Relaxed structures: I23 Bi12SiO20(100) on I4/mmm Ba2PbO4(001)

1 cell of Bi12SiO20(100) on 5 of Ba2PbO4(001), with [010] along [2-10]; the film is strained by −4.3% and −4.3% in the plane and +2.6% along its normal. The learned potential PET-MAD placed the film on the substrate, for up to three pairs of terminations. DFT then relaxed up to 6 Å on each side of the interface, with the rest of the substrate held and the rest of the film rigid, and the same atoms of each slab alone.

The interface (30 Ba, 48 Bi, 140 O, 15 Pb and 4 Si atoms), relaxed in r2SCAN+rVV10:
237
Lattice="4.3103 8.6206 0 -8.6206 4.3103 0 0 0 53.76" pbc="T T F"
O -0.006 0.004 7.042
O -4.316 4.314 7.042
O -0.006 4.314 7.042
O -4.316 8.624 7.042
O -0.006 8.624 7.042
Ba -2.156 2.153 7.26
Ba -6.466 6.463 7.26
Ba -2.156 6.463 7.26
Ba 2.155 6.463 7.26
Ba -2.156 10.774 7.26
Pb -0.002 0.002 9.169
O -0.011 2.157 9.159
O -6.468 4.306 9.161
Pb -4.312 4.312 9.169
O -2.158 4.306 9.161
Pb -0.002 4.312 9.169
O 2.152 4.306 9.161
O -4.321 6.467 9.159
O -0.011 6.467 9.159
Pb -4.312 8.623 9.169
O -2.158 8.616 9.161
Pb -0.002 8.623 9.169
O 2.152 8.616 9.161
O -4.321 10.777 9.159
O -0.011 10.777 9.159
Ba -2.162 2.151 11.092
Ba -6.473 6.462 11.092
Ba -2.162 6.462 11.092
Ba 2.148 6.462 11.092
Ba -2.162 10.772 11.092
O -0.002 0.007 11.326
O -4.312 4.317 11.326
O -0.002 4.317 11.326
O -4.312 8.628 11.326
O -0.002 8.628 11.326
O -2.155 2.155 13.625
O -6.466 6.465 13.625
O -2.155 6.465 13.625
O 2.155 6.465 13.625
O -2.155 10.776 13.625
Ba 0 0 13.869
Ba -4.31 4.31 13.869
Ba 0 4.31 13.869
Ba -4.31 8.621 13.869
Ba 0 8.621 13.869
O -4.31 2.155 15.786
Pb -2.155 2.155 15.786
O 0 2.155 15.786
O -6.466 4.31 15.786
O -2.155 4.31 15.786
O 2.155 4.31 15.786
Pb -6.466 6.465 15.786
O -4.31 6.465 15.786
Pb -2.155 6.465 15.786
O 0 6.465 15.786
Pb 2.155 6.465 15.786
O -2.155 8.621 15.786
O 2.155 8.621 15.786
O -4.31 10.776 15.786
Pb -2.155 10.776 15.786
Ba 0 0 17.703
Ba -4.31 4.31 17.703
Ba 0 4.31 17.703
Ba -4.31 8.621 17.703
Ba 0 8.621 17.703
O -2.155 2.155 17.947
O -6.466 6.465 17.947
O -2.155 6.465 17.947
O 2.155 6.465 17.947
O -2.155 10.776 17.947
O -0.036 0.105 20.21
O -4.218 8.595 20.22
O -0.159 4.217 20.318
O -4.169 4.43 20.28
O -0.035 8.564 20.256
Ba -2.115 2.184 20.526
Ba -6.464 6.46 20.465
Ba 2.132 6.48 20.492
Ba -2.166 10.766 20.494
Ba -2.18 6.451 20.56
O -6.455 8.6 22.196
O -4.329 2.174 22.261
O -6.481 4.347 22.259
O -4.316 10.803 22.318
Pb -8.612 4.323 22.362
Pb -4.284 4.322 22.429
O 0 6.45 22.388
Pb -4.322 8.626 22.369
Pb -0.015 8.626 22.366
O 2.195 8.618 22.422
Pb -0.018 4.299 22.477
O -4.329 6.486 22.486
O -2.211 8.668 22.512
O -0.051 2.13 22.589
O -2.159 4.29 22.767
Ba -6.427 6.464 24.194
Ba 2.107 6.571 24.282
O 0.038 8.7 24.436
Ba -2.127 10.643 24.363
O -4.643 4.029 24.544
Ba -2.404 2.134 24.561
O 0.332 4.367 24.61
O -4.649 9.007 24.579
O -4.123 12.789 24.677
Ba -1.666 6.498 24.898
O -4.003 6.644 26.026
Bi -4.546 8.579 26.643
O -2.51 9.175 26.559
O -2.519 4.157 26.654
Bi -4.555 4.721 26.718
O -6.965 6.271 26.708
O 2.712 7.169 26.701
Bi -4.151 12.828 26.782
O -1.173 1.545 26.958
Bi 0.261 3.462 26.996
O -0.788 6.806 27.567
O 0.579 9.249 27.643
O 1.641 4.883 28.25
O -1.399 11.354 28.279
Bi 1.507 7.103 28.405
Bi -1.496 9.154 28.405
Bi -2.675 2.181 28.534
Bi -1.705 5.384 28.814
O -3.943 5.378 28.87
O -0.066 2.841 29.135
O -3.841 9.139 29.392
O -4.869 11.662 29.429
Bi -5.671 3.744 30.142
Bi 1.446 3.981 30.265
O 2.235 9.609 30.261
Si -4.264 10.422 30.308
O -2.084 6.863 30.368
Bi -0.032 0.897 30.602
O -4.312 2.283 30.626
O 0.214 5.596 30.64
Bi -4.171 6.954 30.639
O -2.939 11.016 31.118
O -5.357 9.939 31.43
O -0.058 2.777 31.831
O -4.048 5.078 31.839
Bi -2.936 2.533 32.292
Bi -1.197 5.357 32.294
Bi 1.688 7.538 32.261
Bi -1.507 8.971 32.262
O -3.369 7.822 32.471
O 3.548 8.688 32.469
O -6.836 4.9 32.921
O -5.914 7.298 32.922
O -0.598 7.168 33.123
O 0.778 9.341 33.12
O -4.648 3.069 33.579
O 0.518 4.819 33.58
Bi 0.717 2.633 33.792
Bi -4.85 5.255 33.793
Bi -4.833 8.864 33.755
Bi -3.607 11.955 33.754
O 2.314 7.043 34.223
O -2.135 9.465 34.224
O -1.656 2.689 34.641
O -2.472 5.202 34.64
Bi 0.783 5.974 35.445
Bi -0.604 10.536 35.448
O 0.066 0.294 35.452
O -4.197 7.595 35.452
Si -2.065 3.945 35.607
O -6.269 3.457 35.762
O 2.137 4.432 35.762
Bi -2.152 7.445 35.77
Bi 2.332 9.062 35.773
O -3.306 3.488 36.572
O -0.826 4.403 36.574
O 2.402 7.208 37.001
O -2.22 9.301 37
Bi 0.648 2.505 37.429
Bi -4.778 5.383 37.428
Bi -5.091 8.998 37.459
Bi -3.352 11.822 37.46
O -1.214 1.356 37.638
O -2.917 6.532 37.636
O -0.371 7.055 38.088
O 0.552 9.453 38.089
O -7.064 5.013 38.289
O -5.687 7.185 38.287
O 1.818 5.224 38.746
O -1.638 11.284 38.747
Bi -2.678 2.399 38.922
Bi -1.452 5.489 38.921
Bi 1.616 7.41 38.959
Bi -1.438 9.099 38.959
O 0.02 3 39.39
O -4.152 4.888 39.39
O -3.811 9.154 39.807
O -4.627 11.668 39.806
O -2.042 1.13 40.618
Bi -5.683 3.819 40.612
Bi 1.552 4.07 40.615
O -2.089 6.759 40.619
Si -4.22 10.411 40.773
Bi 0.003 0.979 40.937
O -4.329 2.277 40.929
O 0.196 5.612 40.928
Bi -4.133 6.907 40.94
O -5.504 10.009 41.71
O -2.938 10.815 41.711
O -0.083 2.839 42.189
O -4.038 5.051 42.195
Bi -2.929 2.575 42.623
Bi -1.199 5.324 42.624
Bi 1.751 7.421 42.599
O -3.394 8.041 42.636
O 3.578 8.473 42.638
Bi -1.568 9.093 42.594
O -6.869 4.913 43.221
O -5.875 7.285 43.218
O -0.892 7.199 43.613
O 1.081 9.317 43.613
O -4.636 2.974 43.953
O 0.514 4.92 43.951
Bi 0.772 2.618 44.179
Bi -4.903 5.272 44.184
Bi -4.87 8.839 44.209
Bi -3.566 11.981 44.21
O 2.228 7.084 44.662
O -2.041 9.431 44.656
O -1.807 2.664 44.858
O -2.313 5.237 44.869
O -0.199 0.528 45.394
O -3.922 7.374 45.398
Bi -1.909 7.383 45.566
Bi 2.099 9.14 45.564
O -6.374 3.837 45.85
Si -2.063 3.946 45.87
O -6.378 8.36 45.85
Bi 0.886 5.527 45.997
Bi -0.705 10.981 45.995
O -3.404 3.637 46.707
O -0.723 4.246 46.712

The strained slab of I23 Bi12SiO20(100) alone (48 Bi, 80 O and 4 Si atoms), relaxed in r2SCAN+rVV10:
132
Lattice="4.3103 8.6206 0 -8.6206 4.3103 0 0 0 33.6" pbc="T T F"
Bi -2.538 11.568 6.659
O -4.569 11.154 6.994
O -2.355 9.431 7.064
Bi 0.665 2.437 7.307
O -6.987 4.941 7.544
Bi -4.609 5.51 7.549
Bi -4.517 8.881 7.535
O -1.095 1.3 7.678
O 0.561 9.781 7.848
O -3.076 6.944 8
Bi 2.325 7.603 8.165
O -5.814 7.063 8.266
O -0.118 7.302 8.253
O 2.116 5.403 8.533
O -1.619 11.457 8.587
Bi -2.498 2.452 8.821
Bi -1.187 9.196 8.826
Bi -1.31 5.81 8.914
O 0.108 3.083 9.235
O -4.091 4.886 9.444
O -3.932 9.29 9.596
O 3.701 7.492 9.898
Bi 1.654 4.226 10.306
O -2.049 1.212 10.508
Bi -5.711 3.809 10.512
O -2.032 6.814 10.66
Si -4.317 10.487 10.66
O 0.176 5.609 10.781
Bi 0.006 1.054 10.896
O -4.356 2.307 10.862
Bi -4.112 6.898 10.886
O -3 10.912 11.514
O -5.431 9.934 11.71
O -0.094 2.847 12.101
O -4.055 5.097 12.097
Bi -2.932 2.557 12.53
Bi -1.193 5.381 12.531
Bi 1.692 7.563 12.499
Bi -1.503 8.995 12.5
O -3.365 7.846 12.709
O 3.553 8.712 12.706
O -6.832 4.925 13.158
O -5.91 7.323 13.159
O -0.594 7.193 13.36
O 0.783 9.365 13.358
O -4.644 3.094 13.817
O 0.522 4.843 13.818
Bi 0.721 2.658 14.029
Bi -4.846 5.279 14.03
Bi -4.829 8.889 13.993
Bi -3.602 11.979 13.992
O 2.318 7.068 14.461
O -2.131 9.489 14.461
O -1.652 2.713 14.878
O -2.467 5.227 14.877
O 0.071 0.318 15.69
Bi 0.787 5.998 15.682
O -4.192 7.62 15.689
Bi -0.599 10.56 15.685
Si -2.061 3.97 15.844
O -6.265 3.481 15.999
O 2.141 4.457 16
Bi -2.148 7.469 16.008
Bi 2.337 9.086 16.011
O -3.302 3.513 16.81
O -0.822 4.428 16.812
O 2.406 7.232 17.239
O -2.216 9.325 17.237
Bi 0.652 2.53 17.666
Bi -4.773 5.407 17.665
Bi -5.087 9.023 17.696
Bi -3.348 11.847 17.698
O -1.209 1.381 17.876
O -2.913 6.557 17.873
O -0.366 7.08 18.325
O 0.556 9.478 18.326
O -7.059 5.038 18.527
O -5.683 7.21 18.525
O 1.822 5.249 18.984
O -1.633 11.309 18.985
Bi -2.674 2.423 19.16
Bi -1.447 5.514 19.159
Bi 1.62 7.434 19.197
Bi -1.434 9.123 19.196
O 0.025 3.024 19.628
O -4.147 4.913 19.627
O -3.807 9.179 20.045
O -4.623 11.692 20.044
Bi -5.679 3.843 20.849
O -2.037 1.154 20.856
Bi 1.556 4.095 20.852
O -2.084 6.784 20.857
Si -4.216 10.435 21.011
Bi 0.007 1.004 21.175
O -4.324 2.301 21.166
O 0.2 5.636 21.166
Bi -4.129 6.931 21.177
O -5.5 10.034 21.948
O -2.934 10.84 21.949
O -0.079 2.864 22.427
O -4.034 5.075 22.433
Bi 1.755 7.446 22.837
Bi -1.564 9.118 22.832
Bi -2.925 2.599 22.861
Bi -1.194 5.348 22.862
O -3.389 8.065 22.874
O 3.582 8.497 22.876
O -6.865 4.937 23.458
O -5.871 7.31 23.456
O -0.888 7.224 23.851
O 1.085 9.342 23.851
O -4.631 2.999 24.19
O 0.519 4.944 24.188
Bi 0.776 2.643 24.417
Bi -4.898 5.297 24.421
Bi -4.866 8.864 24.447
Bi -3.562 12.005 24.448
O 2.233 7.108 24.9
O -2.037 9.456 24.894
O -1.802 2.689 25.096
O -2.308 5.261 25.107
O -0.194 0.552 25.631
O -3.918 7.398 25.635
Bi -1.905 7.407 25.803
Bi 2.104 9.164 25.802
O -6.37 3.861 26.087
Si -2.059 3.97 26.107
O -6.373 8.385 26.088
Bi 0.89 5.552 26.234
Bi -0.701 11.005 26.233
O -3.4 3.662 26.945
O -0.718 4.27 26.949

The interface (30 Ba, 48 Bi, 140 O, 15 Pb and 4 Si atoms), relaxed in r2SCAN+rVV10:
237
Lattice="4.3103 8.6206 0 -8.6206 4.3103 0 0 0 53.76" pbc="T T F"
O -0.006 0.004 7.178
O -4.316 4.314 7.178
O -0.006 4.314 7.178
O -4.316 8.624 7.178
O -0.006 8.624 7.178
Ba -2.156 2.153 7.395
Ba -6.466 6.463 7.395
Ba -2.156 6.463 7.395
Ba 2.155 6.463 7.395
Ba -2.156 10.774 7.395
Pb -0.002 0.002 9.305
O -0.011 2.157 9.295
O -6.468 4.306 9.297
Pb -4.312 4.312 9.305
O -2.158 4.306 9.297
Pb -0.002 4.312 9.305
O 2.152 4.306 9.297
O -4.321 6.467 9.295
O -0.011 6.467 9.295
Pb -4.312 8.623 9.305
O -2.158 8.616 9.297
Pb -0.002 8.623 9.305
O 2.152 8.616 9.297
O -4.321 10.777 9.295
O -0.011 10.777 9.295
Ba -2.162 2.151 11.228
Ba -6.473 6.462 11.228
Ba -2.162 6.462 11.228
Ba 2.148 6.462 11.228
Ba -2.162 10.772 11.228
O -0.002 0.007 11.462
O -4.312 4.317 11.462
O -0.002 4.317 11.462
O -4.312 8.628 11.462
O -0.002 8.628 11.462
O -2.155 2.155 13.761
O -6.466 6.465 13.761
O -2.155 6.465 13.761
O 2.155 6.465 13.761
O -2.155 10.776 13.761
Ba 0 0 14.005
Ba -4.31 4.31 14.005
Ba 0 4.31 14.005
Ba -4.31 8.621 14.005
Ba 0 8.621 14.005
O -4.31 2.155 15.922
Pb -2.155 2.155 15.922
O 0 2.155 15.922
O -6.466 4.31 15.922
O -2.155 4.31 15.922
O 2.155 4.31 15.922
Pb -6.466 6.465 15.922
O -4.31 6.465 15.922
Pb -2.155 6.465 15.922
O 0 6.465 15.922
Pb 2.155 6.465 15.922
O -2.155 8.621 15.922
O 2.155 8.621 15.922
O -4.31 10.776 15.922
Pb -2.155 10.776 15.922
Ba 0 0 17.839
Ba -4.31 4.31 17.839
Ba 0 4.31 17.839
Ba -4.31 8.621 17.839
Ba 0 8.621 17.839
O -2.155 2.155 18.083
O -6.466 6.465 18.083
O -2.155 6.465 18.083
O 2.155 6.465 18.083
O -2.155 10.776 18.083
O -4.315 4.296 20.327
O -0.048 0.208 20.423
O 0.052 4.106 20.417
O -4.281 8.642 20.411
O -0.014 8.604 20.419
Ba -2.09 2.112 20.623
Ba -6.534 6.501 20.619
Ba 2.156 6.468 20.593
Ba -2.139 6.513 20.661
Ba -2.159 10.729 20.662
Pb -4.308 4.311 22.407
O 0.142 6.44 22.365
O -4.447 10.8 22.356
O -6.495 4.272 22.463
O -2.12 4.346 22.451
O -4.296 6.486 22.456
O -0.002 10.753 22.483
Pb -0.013 4.324 22.604
O 2.109 4.268 22.631
Pb 0.001 8.586 22.587
Pb -4.303 8.654 22.572
O 2.206 8.66 22.648
Pb -4.293 12.915 22.613
O -2.151 8.622 22.672
O 0.002 2.155 22.939
Ba 2.164 6.459 24.321
Ba -2.338 2.417 24.409
Ba -6.272 6.234 24.39
O -4.306 4.321 24.494
O 0.134 8.534 24.717
O -4.452 8.683 24.698
Ba -2.554 6.501 24.773
Ba -1.752 10.756 24.77
O -0.271 4.837 24.902
O -4.042 12.365 24.902
O -1.277 1.666 26.482
O -7.301 6.914 26.498
Bi 0.038 5.304 27.048
O -4.25 6.78 26.983
O -0.034 10.472 26.977
Bi -4.345 11.925 27.059
Bi -5.491 8.365 27.181
Bi 1.185 8.868 27.16
Si 0.013 2.144 27.291
O -1.949 5.644 27.252
O -2.355 11.586 27.256
O 0.386 0.844 28.221
O -0.37 3.452 28.204
O -0.158 7.62 28.357
O -4.14 9.611 28.368
Bi -2.671 7.009 28.814
Bi -1.627 10.221 28.811
Bi -2.874 3.381 28.857
Bi -5.733 5.225 28.859
O -5.936 7.438 29.12
O 1.643 9.789 29.11
O 1.397 5.385 29.464
O 2.933 7.534 29.468
O -4.841 3.128 29.736
O -3.766 5.48 29.739
O -1.264 6.032 30.233
O -3.029 11.19 30.234
Bi 0.551 7.227 30.332
Bi -4.847 10.005 30.344
Bi -0.878 0.712 30.42
Bi 0.89 3.592 30.423
O -2.038 3.225 30.822
O -6.57 5.38 30.822
O -3.405 8.191 31.258
O -0.893 9.039 31.255
Bi -6.543 3.489 32.054
Bi -2.062 5.117 32.057
O -6.348 8.129 32.061
O 2.051 9.099 32.06
Si -2.148 8.614 32.215
Bi -3.606 2.024 32.379
O -0.016 4.957 32.37
Bi -5.003 6.581 32.382
O -4.279 12.268 32.371
O -1.768 7.347 33.181
O -2.524 9.88 33.183
O -2.08 3.083 33.608
O -6.528 5.524 33.61
Bi 0.63 7.307 34.036
Bi -4.927 9.921 34.038
Bi -0.6 0.605 34.068
Bi 0.616 3.69 34.069
O -4.729 7.742 34.247
O 0.434 9.485 34.244
O -4.986 3.215 34.696
O -3.621 5.392 34.697
O 1.706 5.256 34.898
O 2.618 7.661 34.896
O -0.843 4.739 35.356
O -3.454 12.488 35.355
Bi -3.017 7.196 35.531
Bi -1.28 10.031 35.53
Bi -2.711 3.587 35.567
Bi -5.895 5.017 35.568
O -0.141 7.511 35.998
O -4.155 9.715 35.999
O -1.243 1.722 36.416
O 1.257 2.578 36.415
Bi -0.078 5.644 37.22
O -4.414 6.944 37.227
O 0.118 10.284 37.228
Bi -4.217 11.583 37.223
Si 0.008 2.149 37.382
O -2.124 5.802 37.538
Bi -5.761 8.489 37.546
Bi 1.463 8.736 37.549
O -2.171 11.423 37.537
O 0.387 0.882 38.348
O -0.369 3.414 38.35
O -0.062 7.68 38.777
O -4.236 9.549 38.775
Bi -2.772 3.455 39.204
Bi -5.835 5.152 39.203
Bi -2.755 7.07 39.234
Bi -1.539 10.156 39.236
O -6.032 7.33 39.411
O 1.736 9.897 39.413
O 1.479 5.37 39.863
O 2.844 7.547 39.864
O -4.759 3.101 40.065
O -3.848 5.506 40.063
O -1.298 6.022 40.522
O -2.998 11.204 40.523
Bi -0.862 0.73 40.698
Bi 0.875 3.566 40.697
Bi 0.571 7.172 40.735
Bi -4.866 10.053 40.734
O -1.983 3.281 41.14
O -6.655 5.348 41.132
O -3.363 8.107 41.52
O -0.925 9.083 41.712
Bi -6.537 3.544 42.335
Bi -2.051 5.08 42.358
O -6.37 8.111 42.439
O 2.024 9.114 42.375
O 0.029 4.99 42.577
Si -2.24 8.664 42.57
Bi -3.648 1.994 42.734
O -4.281 12.343 42.722
Bi -4.9 6.723 42.92
O -2.848 9.985 43.316
O -1.857 7.479 43.654
O -2.043 3.072 43.81
O -6.456 5.603 44.006
Bi 0.74 3.975 44.328
Bi -0.429 0.64 44.411
Bi 0.858 7.372 44.416
O 0.447 9.617 44.638
O -4.43 7.901 44.689
O -3.748 5.271 45.011
O 1.94 5.469 45.001
Bi -4.262 10.12 45.048
O -1.001 5.112 45.226
O 2.654 7.925 45.365
O -3.325 12.399 45.526
O -4.908 3.124 45.627
Bi -2.54 3.697 45.714
Bi -2.475 7.101 45.718
Bi -5.885 4.921 45.921
O -0.292 7.633 46.192
O -2.526 9.356 46.235
Bi -0.49 9.774 46.561

The strained slab of I23 Bi12SiO20(100) alone (48 Bi, 80 O and 4 Si atoms), relaxed in r2SCAN+rVV10:
132
Lattice="4.3103 8.6206 0 -8.6206 4.3103 0 0 0 33.6" pbc="T T F"
O -1.334 1.852 6.68
O -7.267 6.749 6.68
Bi -5.652 8.024 7.388
Bi 1.359 9.2 7.387
Si 0.01 2.147 7.517
O -4.293 6.554 7.528
O 0 10.67 7.527
Bi 0.149 5.579 7.814
Bi -4.441 11.648 7.815
O -1.857 5.587 7.956
O -2.435 11.64 7.955
O 0.259 0.859 8.525
O -0.24 3.437 8.522
O 0.013 7.621 8.714
O -4.305 9.605 8.713
Bi -2.822 3.48 9.206
Bi -5.781 5.126 9.206
Bi -2.8 7.041 9.159
Bi -1.492 10.183 9.157
O -6.025 7.438 9.434
O 1.733 9.788 9.432
O 1.181 5.397 9.746
O 3.147 7.518 9.747
O -4.803 3.118 10.152
O -3.8 5.486 10.152
O -1.316 6.227 10.728
O -2.977 10.997 10.727
Bi -0.857 0.762 10.764
Bi 0.873 3.533 10.764
Bi 0.502 7.299 10.77
Bi -4.796 9.925 10.769
O -1.965 3.246 11.183
O -6.639 5.357 11.184
O -3.436 8.223 11.657
O -0.859 9.003 11.655
Bi -6.543 3.487 12.433
Bi -2.062 5.115 12.436
O -6.347 8.127 12.441
O 2.052 9.097 12.44
Si -2.147 8.612 12.595
Bi -3.606 2.022 12.759
O -0.015 4.956 12.75
Bi -5.003 6.579 12.761
O -4.279 12.266 12.75
O -1.768 7.345 13.561
O -2.524 9.878 13.563
O -2.08 3.081 13.988
O -6.527 5.523 13.99
Bi -0.599 0.603 14.447
Bi 0.617 3.689 14.449
Bi 0.631 7.305 14.416
Bi -4.927 9.919 14.417
O -4.729 7.74 14.626
O 0.434 9.483 14.624
O -4.986 3.213 15.076
O -3.621 5.39 15.077
O 1.707 5.254 15.278
O 2.618 7.659 15.275
O -0.842 4.737 15.735
O -3.453 12.486 15.735
Bi -2.711 3.586 15.947
Bi -5.894 5.015 15.948
Bi -3.016 7.194 15.911
Bi -1.28 10.03 15.909
O -0.141 7.509 16.378
O -4.155 9.713 16.379
O -1.242 1.72 16.796
O 1.258 2.576 16.795
Bi -0.077 5.642 17.6
O -4.414 6.942 17.607
O 0.119 10.282 17.607
Bi -4.217 11.581 17.603
Si 0.008 2.147 17.762
O -2.123 5.8 17.917
Bi -5.761 8.487 17.926
Bi 1.463 8.735 17.928
O -2.17 11.421 17.917
O 0.387 0.88 18.727
O -0.369 3.413 18.729
O -0.062 7.678 19.156
O -4.235 9.547 19.155
Bi -2.771 3.453 19.584
Bi -5.835 5.15 19.583
Bi -2.754 7.068 19.614
Bi -1.539 10.154 19.616
O -6.031 7.328 19.791
O 1.736 9.895 19.793
O 1.48 5.368 20.243
O 2.845 7.545 20.244
O -4.759 3.099 20.444
O -3.847 5.504 20.442
O -1.298 6.021 20.901
O -2.997 11.203 20.902
Bi -0.861 0.729 21.077
Bi 0.875 3.564 21.076
Bi 0.571 7.17 21.114
Bi -4.866 10.051 21.114
O -1.982 3.279 21.52
O -6.654 5.346 21.511
O -3.363 8.105 21.9
O -0.924 9.081 22.091
Bi -6.536 3.542 22.715
Bi -2.051 5.078 22.737
O -6.37 8.109 22.819
O 2.025 9.113 22.755
Si -2.24 8.662 22.95
O 0.03 4.989 22.956
Bi -3.648 1.992 23.114
O -4.28 12.341 23.102
Bi -4.899 6.721 23.3
O -2.848 9.983 23.696
O -1.856 7.478 24.034
O -2.042 3.07 24.189
O -6.456 5.601 24.386
Bi 0.74 3.973 24.708
Bi -0.429 0.639 24.791
Bi 0.858 7.37 24.796
O 0.447 9.616 25.018
O -4.43 7.899 25.069
O -3.748 5.269 25.39
O 1.94 5.467 25.38
Bi -4.262 10.118 25.428
O -1.001 5.11 25.605
O 2.654 7.924 25.744
O -3.324 12.397 25.906
O -4.907 3.122 26.006
Bi -2.54 3.695 26.094
Bi -2.475 7.099 26.098
Bi -5.885 4.919 26.301
O -0.291 7.631 26.572
O -2.525 9.354 26.614
Bi -0.49 9.772 26.94
